Relaxed structures from a DFT study of CH3CH2CH3 adsorbed on Si-terminated Mo5Si3(110)

They can include metastable forms and reference structures, such as a clean host or a free molecule. Learned potentials proposed many of the starting structures, and made any amorphous part.

A slab (C3H8Mo30Si24), relaxed in rev-vdW-DF2 with the first 21 atoms held:
65
Lattice="10.0396 0 0 -0.743 10.012 0 0 0 25" pbc="T T F"
Si 9.141 0.834 6
Si 7.344 2.503 6
Si 5.547 4.172 6
Si 3.75 5.84 6
Si 1.953 7.509 6
Si 0.156 9.178 6
Mo 6.842 0.161 7.01
Mo 1.4 1.508 7.01
Mo 3.248 3.498 7.01
Mo 7.846 4.845 7.01
Mo -0.346 6.835 7.01
Mo 4.251 8.183 7.01
Si 4.121 0.834 7.129
Si 0.527 4.172 7.129
Si 6.973 7.509 7.129
Mo 8.93 2.409 8.058
Mo 5.758 2.597 8.058
Mo 5.335 5.746 8.058
Mo 2.164 5.935 8.058
Mo 1.741 9.083 8.058
Mo 8.61 9.272 8.058
Mo 5.002 0.015 9.433
Si 0.774 0.837 9.376
Si 7.466 0.833 9.376
Mo 3.239 1.652 9.433
Mo 1.408 3.353 9.433
Si 3.872 4.17 9.376
Si 7.223 4.175 9.38
Mo -0.354 4.989 9.433
Mo 7.853 6.691 9.432
Si 0.279 7.508 9.371
Si 3.628 7.509 9.376
Mo 6.09 8.327 9.431
Mo 8.943 2.427 10.726
Mo 5.738 2.576 10.718
Mo 5.352 5.76 10.726
Mo 2.149 5.916 10.723
Mo 1.759 9.104 10.721
Mo 8.592 9.256 10.723
Mo 6.839 0.155 11.732
Mo 1.397 1.506 11.735
Mo 3.242 3.495 11.732
Mo -0.342 6.84 11.719
Mo 4.25 8.18 11.734
Si 0.528 4.17 11.848
Mo 7.846 4.845 11.751
Si 6.971 7.51 11.844
Si 4.12 0.833 11.854
Si 9.137 0.833 12.758
Si 7.331 2.493 12.753
Si 5.537 4.158 12.754
Si 3.749 5.838 12.758
Si 1.952 7.51 12.751
Si 0.155 9.175 12.754
H 8.27 5.338 14.286
H 8.101 7.702 15.138
H 6.538 6.858 15.25
C 8.281 5.546 15.381
H 0.272 6.329 15.378
H 0.18 4.57 15.63
C 7.571 6.87 15.633
H 7.714 4.714 15.834
C -0.312 5.527 15.86
H 7.528 7.099 16.709
H -0.254 5.684 16.949

A slab (C3H8Mo30Si24), relaxed in rev-vdW-DF2 with the first 21 atoms held:
65
Lattice="10.0396 0 0 -0.743 10.012 0 0 0 25" pbc="T T F"
Si 9.141 0.834 6
Si 7.344 2.503 6
Si 5.547 4.172 6
Si 3.75 5.84 6
Si 1.953 7.509 6
Si 0.156 9.178 6
Mo 6.842 0.161 7.01
Mo 1.4 1.508 7.01
Mo 3.248 3.498 7.01
Mo 7.846 4.845 7.01
Mo -0.346 6.835 7.01
Mo 4.251 8.183 7.01
Si 4.121 0.834 7.129
Si 0.527 4.172 7.129
Si 6.973 7.509 7.129
Mo 8.93 2.409 8.058
Mo 5.758 2.597 8.058
Mo 5.335 5.746 8.058
Mo 2.164 5.935 8.058
Mo 1.741 9.083 8.058
Mo 8.61 9.272 8.058
Mo 5.002 0.016 9.433
Si 0.776 0.836 9.377
Si 7.467 0.833 9.377
Mo 3.24 1.652 9.433
Mo 1.408 3.353 9.431
Si 3.872 4.17 9.376
Si 7.222 4.173 9.376
Mo -0.354 4.99 9.431
Mo 7.853 6.691 9.433
Si 0.279 7.507 9.377
Si 3.627 7.51 9.377
Mo 6.092 8.327 9.433
Mo 8.946 2.426 10.724
Mo 5.74 2.578 10.722
Mo 5.354 5.764 10.722
Mo 2.148 5.917 10.725
Mo 1.759 9.102 10.723
Mo 8.592 9.254 10.723
Mo 6.841 0.159 11.735
Mo 1.402 1.509 11.734
Mo 3.247 3.495 11.734
Mo 7.847 4.848 11.732
Mo -0.347 6.834 11.734
Mo 4.253 8.184 11.735
Si 0.527 4.171 11.846
Si 4.121 0.834 11.853
Si 6.973 7.509 11.852
Si 9.141 0.835 12.755
Si 7.341 2.503 12.751
Si 5.547 4.171 12.754
Si 3.753 5.841 12.752
Si 1.953 7.51 12.754
Si 0.156 9.178 12.754
H 9.651 3.386 14.703
H 1.445 5.118 14.925
H 8.973 5.793 15.018
H 1.955 3.535 15.557
C -0.202 3.901 15.664
C 1.251 4.368 15.711
H 7.803 4.7 15.788
C 8.846 5.05 15.824
H 9.664 3.144 16.448
H 1.486 4.839 16.678
H 8.996 5.573 16.782

A slab (C3H8Mo30Si24), relaxed in rev-vdW-DF2 with the first 21 atoms held:
65
Lattice="10.0396 0 0 -0.743 10.012 0 0 0 25" pbc="T T F"
Si 9.141 0.834 6
Si 7.344 2.503 6
Si 5.547 4.172 6
Si 3.75 5.84 6
Si 1.953 7.509 6
Si 0.156 9.178 6
Mo 6.842 0.161 7.01
Mo 1.4 1.508 7.01
Mo 3.248 3.498 7.01
Mo 7.846 4.845 7.01
Mo -0.346 6.835 7.01
Mo 4.251 8.183 7.01
Si 4.121 0.834 7.129
Si 0.527 4.172 7.129
Si 6.973 7.509 7.129
Mo 8.93 2.409 8.058
Mo 5.758 2.597 8.058
Mo 5.335 5.746 8.058
Mo 2.164 5.935 8.058
Mo 1.741 9.083 8.058
Mo 8.61 9.272 8.058
Mo 5.002 0.016 9.433
Si 0.778 0.834 9.376
Si 7.467 0.834 9.371
Mo 3.239 1.652 9.432
Mo 1.408 3.353 9.433
Si 3.873 4.17 9.376
Si 7.22 4.174 9.376
Mo -0.355 4.989 9.433
Mo 7.853 6.69 9.432
Si 0.278 7.508 9.376
Si 3.629 7.512 9.38
Mo 6.091 8.327 9.433
Mo 8.948 2.429 10.72
Mo 5.741 2.581 10.723
Mo 5.349 5.764 10.726
Mo 2.144 5.913 10.719
Mo 1.759 9.098 10.726
Mo 8.595 9.254 10.723
Mo 6.847 0.165 11.718
Mo 1.399 1.505 11.735
Mo 3.245 3.492 11.732
Mo 7.843 4.844 11.735
Mo -0.352 6.832 11.733
Si 4.12 0.835 11.846
Si 6.974 7.508 11.846
Mo 4.252 8.183 11.751
Si 0.526 4.17 11.854
Si 9.14 0.835 12.752
Si 7.345 2.502 12.752
Si 5.544 4.171 12.758
Si 3.737 5.83 12.754
Si 1.944 7.495 12.754
Si 0.155 9.175 12.758
H 4.694 8.655 14.278
H 5.73 0.957 15.227
H 6.939 9.233 15.26
H 4.054 0.385 15.404
C 4.808 8.806 15.377
H 6.562 7.506 15.462
C 5.093 0.205 15.722
H 4.137 8.06 15.837
C 6.257 8.522 15.756
H 5.15 0.386 16.807
H 6.408 8.62 16.842

A slab (C3H8Mo30Si24), relaxed in rev-vdW-DF2 with the first 21 atoms held:
65
Lattice="10.0396 0 0 -0.743 10.012 0 0 0 25" pbc="T T F"
Si 9.141 0.834 6
Si 7.344 2.503 6
Si 5.547 4.172 6
Si 3.75 5.84 6
Si 1.953 7.509 6
Si 0.156 9.178 6
Mo 6.842 0.161 7.01
Mo 1.4 1.508 7.01
Mo 3.248 3.498 7.01
Mo 7.846 4.845 7.01
Mo -0.346 6.835 7.01
Mo 4.251 8.183 7.01
Si 4.121 0.834 7.129
Si 0.527 4.172 7.129
Si 6.973 7.509 7.129
Mo 8.93 2.409 8.058
Mo 5.758 2.597 8.058
Mo 5.335 5.746 8.058
Mo 2.164 5.935 8.058
Mo 1.741 9.083 8.058
Mo 8.61 9.272 8.058
Mo 5.002 0.016 9.431
Si 0.776 0.835 9.376
Si 7.466 0.833 9.376
Mo 3.24 1.653 9.432
Mo 1.408 3.354 9.433
Si 3.873 4.17 9.377
Si 7.221 4.173 9.377
Mo -0.354 4.99 9.433
Mo 7.853 6.691 9.433
Si 0.278 7.508 9.377
Si 3.627 7.51 9.376
Mo 6.092 8.327 9.432
Mo 8.948 2.428 10.722
Mo 5.742 2.579 10.724
Mo 5.352 5.764 10.724
Mo 2.147 5.915 10.723
Mo 1.757 9.101 10.725
Mo 8.591 9.254 10.723
Mo 6.841 0.158 11.732
Mo 1.402 1.51 11.734
Mo 3.247 3.497 11.735
Mo 7.847 4.847 11.735
Mo -0.348 6.833 11.735
Mo 4.253 8.183 11.733
Si 4.121 0.835 11.846
Si 0.527 4.171 11.853
Si 6.972 7.509 11.851
Si 9.141 0.836 12.754
Si 7.348 2.503 12.751
Si 5.547 4.171 12.756
Si 3.749 5.84 12.754
Si 1.952 7.507 12.753
Si 0.152 9.177 12.753
H 5.08 1.575 14.723
H 2.534 9.821 14.909
H 5.057 9.186 14.981
H 2.742 1.365 15.583
C 3.461 0.542 15.713
C 4.905 1.035 15.673
H 6.953 0.268 15.776
C 5.173 9.912 15.805
H 5.067 1.777 16.474
H 3.237 0.042 16.669
H 5.034 9.364 16.75

A slab (C3H8Mo30Si24), relaxed in rev-vdW-DF2 with the first 21 atoms held:
65
Lattice="10.0396 0 0 -0.743 10.012 0 0 0 25" pbc="T T F"
Si 9.141 0.834 6
Si 7.344 2.503 6
Si 5.547 4.172 6
Si 3.75 5.84 6
Si 1.953 7.509 6
Si 0.156 9.178 6
Mo 6.842 0.161 7.01
Mo 1.4 1.508 7.01
Mo 3.248 3.498 7.01
Mo 7.846 4.845 7.01
Mo -0.346 6.835 7.01
Mo 4.251 8.183 7.01
Si 4.121 0.834 7.129
Si 0.527 4.172 7.129
Si 6.973 7.509 7.129
Mo 8.93 2.409 8.058
Mo 5.758 2.597 8.058
Mo 5.335 5.746 8.058
Mo 2.164 5.935 8.058
Mo 1.741 9.083 8.058
Mo 8.61 9.272 8.058
Mo 5.003 0.017 9.433
Si 0.775 0.835 9.372
Si 7.465 0.834 9.377
Mo 3.241 1.652 9.433
Mo 1.408 3.354 9.432
Si 3.871 4.169 9.38
Si 7.222 4.173 9.376
Mo -0.354 4.991 9.431
Mo 7.854 6.692 9.433
Si 0.28 7.506 9.376
Si 3.627 7.51 9.376
Mo 6.092 8.328 9.433
Mo 8.944 2.427 10.723
Mo 5.741 2.583 10.725
Mo 5.355 5.768 10.719
Mo 2.151 5.917 10.726
Mo 1.759 9.1 10.723
Mo 8.59 9.253 10.721
Mo 6.844 0.164 11.736
Mo 1.397 1.504 11.72
Mo 3.248 3.498 11.748
Mo 7.85 4.849 11.732
Mo -0.345 6.837 11.734
Mo 4.254 8.188 11.733
Si 4.123 0.833 11.848
Si 0.525 4.173 11.843
Si 6.973 7.511 11.854
Si 9.143 0.835 12.754
Si 7.345 2.506 12.758
Si 5.554 4.184 12.754
Si 3.761 5.85 12.754
Si 1.955 7.51 12.758
Si 0.155 9.179 12.751
H 2.752 3.03 14.319
H 0.36 3.104 15.11
H 1.131 4.705 15.224
H 1.821 0.961 15.414
C 2.516 3.023 15.408
C 1.155 3.676 15.619
H 3.567 1.131 15.707
C 2.584 1.584 15.907
H 3.309 3.63 15.876
H 0.899 3.72 16.689
H 2.402 1.533 16.992
